Relaxed structures: Ca2Bi2O7

In Ca2Bi2O7, one Bi atom in 8 (site 2 of 2) was replaced by Ti, Ge or Mo. All runs used one cell of 44 atoms, in which the atoms and the lattice relaxed.

Ca2Bi2O7 (Imma), relaxed in r2SCAN:
{"group": "Imma", "cell": {"a": 7.655, "b": 10.63, "c": 7.643}, "sites": [["Bi", "4b", 0, 0, 0.5], ["Bi", "4d", 0.25, 0.25, 0.75], ["Ca", "4a", 0, 0, 0], ["Ca", "4c", 0.25, 0.25, 0.25], ["O", "4e", 0, 0.25, 0.8531], ["O", "8h", 0, 0.0972, 0.2641], ["O", "16j", 0.2177, 0.1182, 0.5526]]}

Ca2Bi2O7 (Imma), relaxed in CAM-B3LYP:
{"group": "Imma", "cell": {"a": 7.614, "b": 10.606, "c": 7.636}, "sites": [["Bi", "4b", 0, 0, 0.5], ["Bi", "4d", 0.25, 0.25, 0.75], ["Ca", "4a", 0, 0, 0], ["Ca", "4c", 0.25, 0.25, 0.25], ["O", "4e", 0, 0.25, 0.8484], ["O", "8h", 0, 0.0959, 0.2662], ["O", "16j", 0.2152, 0.1184, 0.5557]]}

Ti substituting for Bi (site 2 of 2) in Ca2Bi2O7 (Imma), 1 in 8, spin-polarized, relaxed in r2SCAN:
{"group": "P2/m", "cell": {"a": 7.579, "b": 10.587, "c": 7.612, "beta": 90.21}, "sites": [["Bi", "1b", 0, 0.5, 0], ["Bi", "1e", 0.5, 0.5, 0], ["Bi", "1g", 0.5, 0, 0.5], ["Bi", "4o", 0.2498, 0.2468, 0.7458], ["Ca", "1a", 0, 0, 0], ["Ca", "1d", 0.5, 0, 0], ["Ca", "1f", 0, 0.5, 0.5], ["Ca", "1h", 0.5, 0.5, 0.5], ["Ca", "4o", 0.2463, 0.2473, 0.2509], ["O", "2m", 0.2393, 0, 0.4231], ["O", "2n", 0.2497, 0.5, 0.1072], ["O", "4o", 0.0331, 0.3668, 0.8021], ["O", "4o", 0.0351, 0.1266, 0.6842], ["O", "4o", 0.2453, 0.1493, 0.984], ["O", "4o", 0.2504, 0.3476, 0.5117], ["O", "4o", 0.4661, 0.3671, 0.8035], ["O", "4o", 0.4755, 0.1317, 0.7007], ["Ti", "1c", 0, 0, 0.5]]}

Ti substituting for Bi (site 2 of 2) in Ca2Bi2O7 (Imma), 1 in 8, spin-polarized, relaxed in PBEsol:
{"group": "P2/m", "cell": {"a": 7.574, "b": 10.568, "c": 7.592, "beta": 90.21}, "sites": [["Bi", "1b", 0, 0.5, 0], ["Bi", "1e", 0.5, 0.5, 0], ["Bi", "1g", 0.5, 0, 0.5], ["Bi", "4o", 0.2486, 0.2457, 0.7457], ["Ca", "1a", 0, 0, 0], ["Ca", "1d", 0.5, 0, 0], ["Ca", "1f", 0, 0.5, 0.5], ["Ca", "1h", 0.5, 0.5, 0.5], ["Ca", "4o", 0.245, 0.247, 0.2513], ["O", "2m", 0.2383, 0, 0.4242], ["O", "2n", 0.25, 0.5, 0.1109], ["O", "4o", 0.031, 0.3668, 0.7999], ["O", "4o", 0.0326, 0.1266, 0.6859], ["O", "4o", 0.246, 0.1482, 0.986], ["O", "4o", 0.2505, 0.3485, 0.5107], ["O", "4o", 0.467, 0.3669, 0.801], ["O", "4o", 0.4778, 0.1317, 0.703], ["Ti", "1c", 0, 0, 0.5]]}

Ti substituting for Bi (site 2 of 2) in Ca2Bi2O7 (Imma), 1 in 8, spin-polarized, relaxed in CAM-B3LYP:
{"group": "P2/m", "cell": {"a": 7.547, "b": 10.554, "c": 7.613, "beta": 90.11}, "sites": [["Bi", "1b", 0, 0.5, 0], ["Bi", "1e", 0.5, 0.5, 0], ["Bi", "1g", 0.5, 0, 0.5], ["Bi", "4o", 0.2507, 0.2477, 0.7476], ["Ca", "1a", 0, 0, 0], ["Ca", "1d", 0.5, 0, 0], ["Ca", "1f", 0, 0.5, 0.5], ["Ca", "1h", 0.5, 0.5, 0.5], ["Ca", "4o", 0.2479, 0.2463, 0.252], ["O", "2m", 0.2411, 0, 0.424], ["O", "2n", 0.2494, 0.5, 0.1007], ["O", "4o", 0.0347, 0.3666, 0.805], ["O", "4o", 0.0378, 0.1262, 0.6804], ["O", "4o", 0.2445, 0.1511, 0.9823], ["O", "4o", 0.2505, 0.3458, 0.515], ["O", "4o", 0.4649, 0.3676, 0.8063], ["O", "4o", 0.4719, 0.1317, 0.698], ["Ti", "1c", 0, 0, 0.5]]}

Ti substituting for Bi (site 2 of 2) in Ca2Bi2O7 (Imma), 1 in 8, spin-polarized, relaxed in HSE06:
{"group": "P2/m", "cell": {"a": 7.554, "b": 10.558, "c": 7.607, "beta": 90.14}, "sites": [["Bi", "1b", 0, 0.5, 0], ["Bi", "1e", 0.5, 0.5, 0], ["Bi", "1g", 0.5, 0, 0.5], ["Bi", "4o", 0.2506, 0.2475, 0.7472], ["Ca", "1a", 0, 0, 0], ["Ca", "1d", 0.5, 0, 0], ["Ca", "1f", 0, 0.5, 0.5], ["Ca", "1h", 0.5, 0.5, 0.5], ["Ca", "4o", 0.2474, 0.2466, 0.2517], ["O", "2m", 0.2405, 0, 0.4232], ["O", "2n", 0.2495, 0.5, 0.1031], ["O", "4o", 0.0343, 0.3666, 0.8042], ["O", "4o", 0.0373, 0.1264, 0.6816], ["O", "4o", 0.2447, 0.1506, 0.9826], ["O", "4o", 0.2504, 0.3462, 0.5142], ["O", "4o", 0.4652, 0.3675, 0.8055], ["O", "4o", 0.4728, 0.1317, 0.6987], ["Ti", "1c", 0, 0, 0.5]]}

Ge substituting for Bi (site 2 of 2) in Ca2Bi2O7 (Imma), 1 in 8, spin-polarized, relaxed in r2SCAN:
{"group": "P2/m", "cell": {"a": 7.553, "b": 10.542, "c": 7.596, "beta": 90.47}, "sites": [["Bi", "1b", 0, 0.5, 0], ["Bi", "1e", 0.5, 0.5, 0], ["Bi", "1g", 0.5, 0, 0.5], ["Bi", "4o", 0.2491, 0.2457, 0.7433], ["Ca", "1a", 0, 0, 0], ["Ca", "1d", 0.5, 0, 0], ["Ca", "1f", 0, 0.5, 0.5], ["Ca", "1h", 0.5, 0.5, 0.5], ["Ca", "4o", 0.2463, 0.2454, 0.2507], ["Ge", "1c", 0, 0, 0.5], ["O", "2m", 0.2356, 0, 0.4203], ["O", "2n", 0.2496, 0.5, 0.1079], ["O", "4o", 0.0324, 0.3656, 0.8014], ["O", "4o", 0.0335, 0.1228, 0.6778], ["O", "4o", 0.2433, 0.149, 0.9818], ["O", "4o", 0.2503, 0.3476, 0.5105], ["O", "4o", 0.4656, 0.3668, 0.8032], ["O", "4o", 0.4768, 0.1313, 0.7017]]}

Ge substituting for Bi (site 2 of 2) in Ca2Bi2O7 (Imma), 1 in 8, spin-polarized, relaxed in PBEsol:
{"group": "P2/m", "cell": {"a": 7.553, "b": 10.533, "c": 7.578, "beta": 90.49}, "sites": [["Bi", "1b", 0, 0.5, 0], ["Bi", "1e", 0.5, 0.5, 0], ["Bi", "1g", 0.5, 0, 0.5], ["Bi", "4o", 0.2486, 0.2454, 0.7429], ["Ca", "1a", 0, 0, 0], ["Ca", "1d", 0.5, 0, 0], ["Ca", "1f", 0, 0.5, 0.5], ["Ca", "1h", 0.5, 0.5, 0.5], ["Ca", "4o", 0.2459, 0.2457, 0.2505], ["Ge", "1c", 0, 0, 0.5], ["O", "2m", 0.2352, 0, 0.4179], ["O", "2n", 0.2497, 0.5, 0.1113], ["O", "4o", 0.0306, 0.3657, 0.7992], ["O", "4o", 0.0315, 0.123, 0.6803], ["O", "4o", 0.2436, 0.1481, 0.9832], ["O", "4o", 0.2503, 0.3486, 0.509], ["O", "4o", 0.4673, 0.3665, 0.8009], ["O", "4o", 0.4788, 0.1313, 0.7039]]}

Ge substituting for Bi (site 2 of 2) in Ca2Bi2O7 (Imma), 1 in 8, spin-polarized, relaxed in CAM-B3LYP:
{"group": "P2/m", "cell": {"a": 7.522, "b": 10.51, "c": 7.598, "beta": 90.38}, "sites": [["Bi", "1b", 0, 0.5, 0], ["Bi", "1e", 0.5, 0.5, 0], ["Bi", "1g", 0.5, 0, 0.5], ["Bi", "4o", 0.2499, 0.2466, 0.7455], ["Ca", "1a", 0, 0, 0], ["Ca", "1d", 0.5, 0, 0], ["Ca", "1f", 0, 0.5, 0.5], ["Ca", "1h", 0.5, 0.5, 0.5], ["Ca", "4o", 0.2472, 0.2437, 0.2525], ["Ge", "1c", 0, 0, 0.5], ["O", "2m", 0.2379, 0, 0.4209], ["O", "2n", 0.2492, 0.5, 0.1013], ["O", "4o", 0.0338, 0.3654, 0.8042], ["O", "4o", 0.0365, 0.1225, 0.6742], ["O", "4o", 0.2427, 0.1506, 0.9805], ["O", "4o", 0.2502, 0.3459, 0.5138], ["O", "4o", 0.4643, 0.3672, 0.806], ["O", "4o", 0.4729, 0.1313, 0.6989]]}

Ge substituting for Bi (site 2 of 2) in Ca2Bi2O7 (Imma), 1 in 8, spin-polarized, relaxed in HSE06:
{"group": "P2/m", "cell": {"a": 7.529, "b": 10.516, "c": 7.592, "beta": 90.4}, "sites": [["Bi", "1b", 0, 0.5, 0], ["Bi", "1e", 0.5, 0.5, 0], ["Bi", "1g", 0.5, 0, 0.5], ["Bi", "4o", 0.2498, 0.2464, 0.745], ["Ca", "1a", 0, 0, 0], ["Ca", "1d", 0.5, 0, 0], ["Ca", "1f", 0, 0.5, 0.5], ["Ca", "1h", 0.5, 0.5, 0.5], ["Ca", "4o", 0.2469, 0.2441, 0.2522], ["Ge", "1c", 0, 0, 0.5], ["O", "2m", 0.2373, 0, 0.4198], ["O", "2n", 0.2493, 0.5, 0.1038], ["O", "4o", 0.0336, 0.3655, 0.8035], ["O", "4o", 0.036, 0.1227, 0.6757], ["O", "4o", 0.2429, 0.1501, 0.9808], ["O", "4o", 0.2502, 0.3463, 0.513], ["O", "4o", 0.4646, 0.3671, 0.8053], ["O", "4o", 0.4738, 0.1313, 0.6996]]}

Mo substituting for Bi (site 2 of 2) in Ca2Bi2O7 (Imma), 1 in 8, relaxed in r2SCAN:
{"group": "P2/m", "cell": {"a": 7.61, "b": 10.635, "c": 7.638, "beta": 90.06}, "sites": [["Bi", "1c", 0, 0, 0.5], ["Bi", "1e", 0.5, 0.5, 0], ["Bi", "1h", 0.5, 0.5, 0.5], ["Bi", "4o", 0.2455, 0.2476, 0.7492], ["Ca", "1b", 0, 0.5, 0], ["Ca", "1d", 0.5, 0, 0], ["Ca", "1f", 0, 0.5, 0.5], ["Ca", "1g", 0.5, 0, 0.5], ["Ca", "4o", 0.2564, 0.257, 0.2491], ["Mo", "1a", 0, 0, 0], ["O", "2m", 0.0705, 0, 0.235], ["O", "2n", 0.3926, 0.5, 0.2494], ["O", "4o", 0.0099, 0.3483, 0.7495], ["O", "4o", 0.1793, 0.1252, 0.9663], ["O", "4o", 0.2, 0.1314, 0.5219], ["O", "4o", 0.3019, 0.3662, 0.9663], ["O", "4o", 0.3032, 0.3673, 0.534], ["O", "4o", 0.4838, 0.1487, 0.7554]]}

Mo substituting for Bi (site 2 of 2) in Ca2Bi2O7 (Imma), 1 in 8, relaxed in PBEsol:
{"group": "P2/m", "cell": {"a": 7.588, "b": 10.62, "c": 7.641, "beta": 90.07}, "sites": [["Bi", "1c", 0, 0, 0.5], ["Bi", "1e", 0.5, 0.5, 0], ["Bi", "1h", 0.5, 0.5, 0.5], ["Bi", "4o", 0.2452, 0.2473, 0.7494], ["Ca", "1b", 0, 0.5, 0], ["Ca", "1d", 0.5, 0, 0], ["Ca", "1f", 0, 0.5, 0.5], ["Ca", "1g", 0.5, 0, 0.5], ["Ca", "4o", 0.257, 0.2582, 0.2491], ["Mo", "1a", 0, 0, 0], ["O", "2m", 0.0686, 0, 0.2343], ["O", "2n", 0.3894, 0.5, 0.2494], ["O", "4o", 0.0087, 0.3492, 0.7495], ["O", "4o", 0.1803, 0.1253, 0.9679], ["O", "4o", 0.2022, 0.1315, 0.5195], ["O", "4o", 0.2996, 0.3662, 0.9681], ["O", "4o", 0.301, 0.3671, 0.5321], ["O", "4o", 0.485, 0.1479, 0.7556]]}

Mo substituting for Bi (site 2 of 2) in Ca2Bi2O7 (Imma), 1 in 8, relaxed in HSE06:
{"group": "P2/m", "cell": {"a": 7.6, "b": 10.62, "c": 7.608, "beta": 90.01}, "sites": [["Bi", "1a", 0, 0, 0], ["Bi", "1d", 0.5, 0, 0], ["Bi", "1f", 0, 0.5, 0.5], ["Bi", "4o", 0.2493, 0.2521, 0.7459], ["Ca", "1b", 0, 0.5, 0], ["Ca", "1c", 0, 0, 0.5], ["Ca", "1e", 0.5, 0.5, 0], ["Ca", "1g", 0.5, 0, 0.5], ["Ca", "4o", 0.2502, 0.2434, 0.2442], ["Mo", "1h", 0.5, 0.5, 0.5], ["O", "2m", 0.2507, 0, 0.1043], ["O", "2n", 0.2656, 0.5, 0.4271], ["O", "4o", 0.0252, 0.3685, 0.6976], ["O", "4o", 0.0357, 0.1326, 0.8055], ["O", "4o", 0.2495, 0.1528, 0.5116], ["O", "4o", 0.2558, 0.3499, 0.9825], ["O", "4o", 0.4631, 0.3751, 0.677], ["O", "4o", 0.4647, 0.1338, 0.8042]]}
